Relaxed structures from a DFT study of a single Ru adatom at an A step (with a square microfacet), with Bi in every third site of its edge, of Ru(0001)

They can include metastable forms and reference structures, such as a clean host or a free molecule. Learned potentials proposed many of the starting structures, and made any amorphous part.

A clean slab (BiRu107, net moment 0.5 μB), relaxed in r2SCAN+rVV10 with the first 54 atoms held:
108
Lattice="8.0898 0 0 0 19.1606 0 0 0 24.5" pbc="T T F"
Ru 0 9.274 2
Ru 2.697 9.274 2
Ru 5.393 9.274 2
Ru 1.348 0.453 2.173
Ru 4.045 0.453 2.173
Ru 6.742 0.453 2.173
Ru 1.348 11.552 2.518
Ru 4.045 11.552 2.518
Ru 6.742 11.552 2.518
Ru 0 2.73 2.691
Ru 2.697 2.73 2.691
Ru 5.393 2.73 2.691
Ru 0 13.829 3.037
Ru 2.697 13.829 3.037
Ru 5.393 13.829 3.037
Ru 1.348 5.007 3.21
Ru 4.045 5.007 3.21
Ru 6.742 5.007 3.21
Ru 1.348 16.106 3.555
Ru 4.045 16.106 3.555
Ru 6.742 16.106 3.555
Ru 0 7.284 3.728
Ru 2.697 7.284 3.728
Ru 5.393 7.284 3.728
Ru 0 18.383 4.073
Ru 2.697 18.383 4.073
Ru 5.393 18.383 4.073
Ru 1.348 9.561 4.246
Ru 4.045 9.561 4.246
Ru 6.742 9.561 4.246
Ru 1.348 1.499 4.592
Ru 4.045 1.499 4.592
Ru 6.742 1.499 4.592
Ru 0 11.838 4.765
Ru 2.697 11.838 4.765
Ru 5.393 11.838 4.765
Ru 0 3.776 5.11
Ru 2.697 3.776 5.11
Ru 5.393 3.776 5.11
Ru 1.348 14.116 5.283
Ru 4.045 14.116 5.283
Ru 6.742 14.116 5.283
Ru 1.348 6.053 5.629
Ru 4.045 6.053 5.629
Ru 6.742 6.053 5.629
Ru 0 16.393 5.801
Ru 2.697 16.393 5.801
Ru 5.393 16.393 5.801
Ru 0 8.33 6.147
Ru 2.697 8.33 6.147
Ru 5.393 8.33 6.147
Ru 1.348 18.67 6.32
Ru 4.045 18.67 6.32
Ru 6.742 18.67 6.32
Ru 1.348 10.617 6.661
Ru 4.045 10.617 6.662
Ru 6.742 10.616 6.663
Ru 0 1.8 6.835
Ru 5.393 1.8 6.835
Ru 2.696 1.796 6.856
Ru 0 12.895 7.178
Ru 2.696 12.892 7.18
Ru 5.394 12.895 7.179
Ru 1.344 4.072 7.351
Ru 4.049 4.072 7.35
Ru 6.741 4.06 7.359
Ru 1.35 15.168 7.708
Ru 4.043 15.168 7.708
Ru 6.741 15.168 7.708
Ru 0.002 6.344 7.879
Ru 2.696 6.342 7.883
Ru 5.391 6.344 7.88
Ru 0.004 17.432 8.206
Ru 2.697 17.441 8.211
Ru 5.389 17.432 8.206
Ru 1.347 8.614 8.388
Ru 4.046 8.614 8.388
Ru 6.742 8.612 8.387
Ru 1.358 0.572 8.725
Ru 4.035 0.571 8.725
Ru 6.742 0.565 8.714
Ru 0.004 10.935 8.942
Ru 2.697 10.926 8.936
Ru 5.389 10.935 8.94
Ru 2.696 2.89 9.221
Ru 5.395 2.878 9.252
Ru 8.088 2.878 9.252
Ru 1.345 13.184 9.36
Ru 4.048 13.184 9.361
Ru 6.742 13.162 9.361
Ru 1.341 5.115 9.704
Ru 4.052 5.116 9.704
Ru 6.741 5.112 9.704
Ru 0.016 15.464 9.866
Ru 2.697 15.452 9.883
Ru 5.377 15.464 9.866
Ru 0.001 7.43 10.21
Ru 2.697 7.43 10.212
Ru 5.392 7.43 10.209
Ru 1.304 17.671 10.381
Ru 4.089 17.671 10.381
Ru 6.742 17.776 10.368
Ru 1.348 9.585 10.687
Ru 4.045 9.585 10.687
Ru 6.742 9.588 10.686
Ru 5.479 0.756 10.876
Ru 8.004 0.756 10.877
Bi 2.697 0.909 11.376

A clean slab (BiRu107), relaxed in PBEsol with the first 54 atoms held:
108
Lattice="8.0733 0 0 0 19.1215 0 0 0 24.45" pbc="T T F"
Ru 0 9.256 1.996
Ru 2.691 9.256 1.996
Ru 5.382 9.256 1.996
Ru 1.345 0.452 2.168
Ru 4.037 0.452 2.168
Ru 6.728 0.452 2.168
Ru 1.345 11.528 2.513
Ru 4.037 11.528 2.513
Ru 6.728 11.528 2.513
Ru 0 2.725 2.686
Ru 2.691 2.725 2.686
Ru 5.382 2.725 2.686
Ru 0 13.8 3.03
Ru 2.691 13.8 3.03
Ru 5.382 13.8 3.03
Ru 1.345 4.997 3.203
Ru 4.037 4.997 3.203
Ru 6.728 4.997 3.203
Ru 1.345 16.073 3.548
Ru 4.037 16.073 3.548
Ru 6.728 16.073 3.548
Ru 0 7.269 3.72
Ru 2.691 7.269 3.72
Ru 5.382 7.269 3.72
Ru 0 18.345 4.065
Ru 2.691 18.345 4.065
Ru 5.382 18.345 4.065
Ru 1.345 9.542 4.238
Ru 4.037 9.542 4.238
Ru 6.728 9.542 4.238
Ru 1.345 1.496 4.582
Ru 4.037 1.496 4.582
Ru 6.728 1.496 4.582
Ru 0 11.814 4.755
Ru 2.691 11.814 4.755
Ru 5.382 11.814 4.755
Ru 0 3.769 5.1
Ru 2.691 3.769 5.1
Ru 5.382 3.769 5.1
Ru 1.345 14.087 5.272
Ru 4.037 14.087 5.272
Ru 6.728 14.087 5.272
Ru 1.345 6.041 5.617
Ru 4.037 6.041 5.617
Ru 6.728 6.041 5.617
Ru 0 16.359 5.79
Ru 2.691 16.359 5.79
Ru 5.382 16.359 5.79
Ru 0 8.313 6.135
Ru 2.691 8.313 6.135
Ru 5.382 8.313 6.135
Ru 1.345 18.632 6.307
Ru 4.037 18.632 6.307
Ru 6.728 18.632 6.307
Ru 1.346 10.594 6.648
Ru 4.036 10.594 6.648
Ru 6.728 10.594 6.649
Ru 0 1.796 6.822
Ru 2.691 1.791 6.842
Ru 5.382 1.796 6.822
Ru -0.001 12.868 7.166
Ru 2.691 12.864 7.167
Ru 5.383 12.868 7.166
Ru 1.341 4.062 7.337
Ru 4.041 4.062 7.337
Ru 6.728 4.051 7.347
Ru 1.347 15.134 7.692
Ru 4.035 15.134 7.692
Ru 6.728 15.134 7.692
Ru 0.001 6.329 7.864
Ru 2.691 6.327 7.869
Ru 5.381 6.329 7.864
Ru 0.004 17.396 8.19
Ru 2.691 17.405 8.196
Ru 5.378 17.396 8.19
Ru 1.344 8.595 8.372
Ru 4.038 8.595 8.372
Ru 6.728 8.594 8.371
Ru 1.353 0.569 8.708
Ru 4.029 0.569 8.708
Ru 6.728 0.563 8.697
Ru 0.003 10.911 8.923
Ru 2.691 10.902 8.918
Ru 5.379 10.911 8.923
Ru 2.691 2.883 9.206
Ru 5.383 2.867 9.238
Ru 8.072 2.867 9.238
Ru 6.728 13.139 9.348
Ru 1.343 13.158 9.346
Ru 4.039 13.158 9.346
Ru 1.339 5.106 9.687
Ru 4.043 5.106 9.687
Ru 6.728 5.103 9.688
Ru 0.015 15.429 9.847
Ru 5.367 15.429 9.847
Ru 2.691 15.417 9.864
Ru 0.001 7.409 10.191
Ru 2.691 7.408 10.193
Ru 5.381 7.409 10.191
Ru 6.728 17.728 10.349
Ru 1.303 17.632 10.361
Ru 4.079 17.632 10.361
Ru 1.345 9.562 10.666
Ru 4.037 9.562 10.666
Ru 6.728 9.564 10.665
Ru 5.468 0.747 10.855
Ru 7.988 0.747 10.855
Bi 2.691 0.906 11.346

A clean slab (BiRu107), relaxed in RPBE with the first 54 atoms held:
108
Lattice="8.2032 0 0 0 19.4292 0 0 0 24.8435" pbc="T T F"
Ru 0 9.405 2.028
Ru 2.734 9.405 2.028
Ru 5.469 9.405 2.028
Ru 1.367 0.46 2.203
Ru 4.102 0.46 2.203
Ru 6.836 0.46 2.203
Ru 1.367 11.714 2.554
Ru 4.102 11.714 2.554
Ru 6.836 11.714 2.554
Ru 0 2.769 2.729
Ru 2.734 2.769 2.729
Ru 5.469 2.769 2.729
Ru 0 14.023 3.079
Ru 2.734 14.023 3.079
Ru 5.469 14.023 3.079
Ru 1.367 5.077 3.255
Ru 4.102 5.077 3.255
Ru 6.836 5.077 3.255
Ru 1.367 16.331 3.605
Ru 4.102 16.331 3.605
Ru 6.836 16.331 3.605
Ru 0 7.386 3.78
Ru 2.734 7.386 3.78
Ru 5.469 7.386 3.78
Ru 0 18.64 4.131
Ru 2.734 18.64 4.131
Ru 5.469 18.64 4.131
Ru 1.367 9.695 4.306
Ru 4.102 9.695 4.306
Ru 6.836 9.695 4.306
Ru 1.367 1.52 4.656
Ru 4.102 1.52 4.656
Ru 6.836 1.52 4.656
Ru 0 12.005 4.832
Ru 2.734 12.005 4.832
Ru 5.469 12.005 4.832
Ru 0 3.829 5.182
Ru 2.734 3.829 5.182
Ru 5.469 3.829 5.182
Ru 1.367 14.313 5.357
Ru 4.102 14.313 5.357
Ru 6.836 14.313 5.357
Ru 1.367 6.138 5.707
Ru 4.102 6.138 5.707
Ru 6.836 6.138 5.707
Ru 0 16.622 5.883
Ru 2.734 16.622 5.883
Ru 5.469 16.622 5.883
Ru 0 8.447 6.233
Ru 2.734 8.447 6.233
Ru 5.469 8.447 6.233
Ru 1.367 18.931 6.408
Ru 4.102 18.931 6.408
Ru 6.836 18.931 6.408
Ru 1.367 10.765 6.752
Ru 4.102 10.765 6.752
Ru 6.836 10.765 6.753
Ru 0 1.824 6.93
Ru 5.469 1.824 6.93
Ru 2.734 1.82 6.951
Ru -0.001 13.075 7.28
Ru 2.734 13.071 7.28
Ru 5.469 13.075 7.28
Ru 1.363 4.129 7.452
Ru 4.106 4.129 7.452
Ru 6.836 4.117 7.462
Ru 1.369 15.38 7.815
Ru 4.1 15.38 7.815
Ru 6.836 15.38 7.815
Ru 0.002 6.432 7.991
Ru 2.734 6.43 7.994
Ru 5.467 6.432 7.991
Ru 0.004 17.676 8.319
Ru 2.734 17.685 8.326
Ru 5.465 17.676 8.319
Ru 1.366 8.733 8.506
Ru 4.103 8.733 8.506
Ru 6.836 8.732 8.504
Ru 1.377 0.581 8.849
Ru 4.092 0.581 8.849
Ru 6.836 0.574 8.837
Ru 0.004 11.087 9.064
Ru 2.734 11.077 9.058
Ru 5.465 11.087 9.064
Ru 2.734 2.929 9.346
Ru -0.001 2.916 9.376
Ru 5.47 2.916 9.376
Ru 6.836 13.349 9.489
Ru 1.364 13.37 9.488
Ru 4.105 13.37 9.488
Ru 1.36 5.187 9.836
Ru 4.109 5.187 9.836
Ru 6.836 5.185 9.837
Ru 0.017 15.68 10.001
Ru 2.734 15.668 10.018
Ru 5.452 15.68 10.001
Ru 0.001 7.532 10.351
Ru 2.734 7.532 10.353
Ru 5.468 7.532 10.351
Ru 1.323 17.917 10.523
Ru 4.146 17.917 10.523
Ru 6.836 18.018 10.508
Ru 1.367 9.716 10.836
Ru 4.102 9.716 10.836
Ru 6.836 9.719 10.835
Ru 5.558 0.754 11.032
Ru 8.114 0.754 11.032
Bi 2.734 0.925 11.559
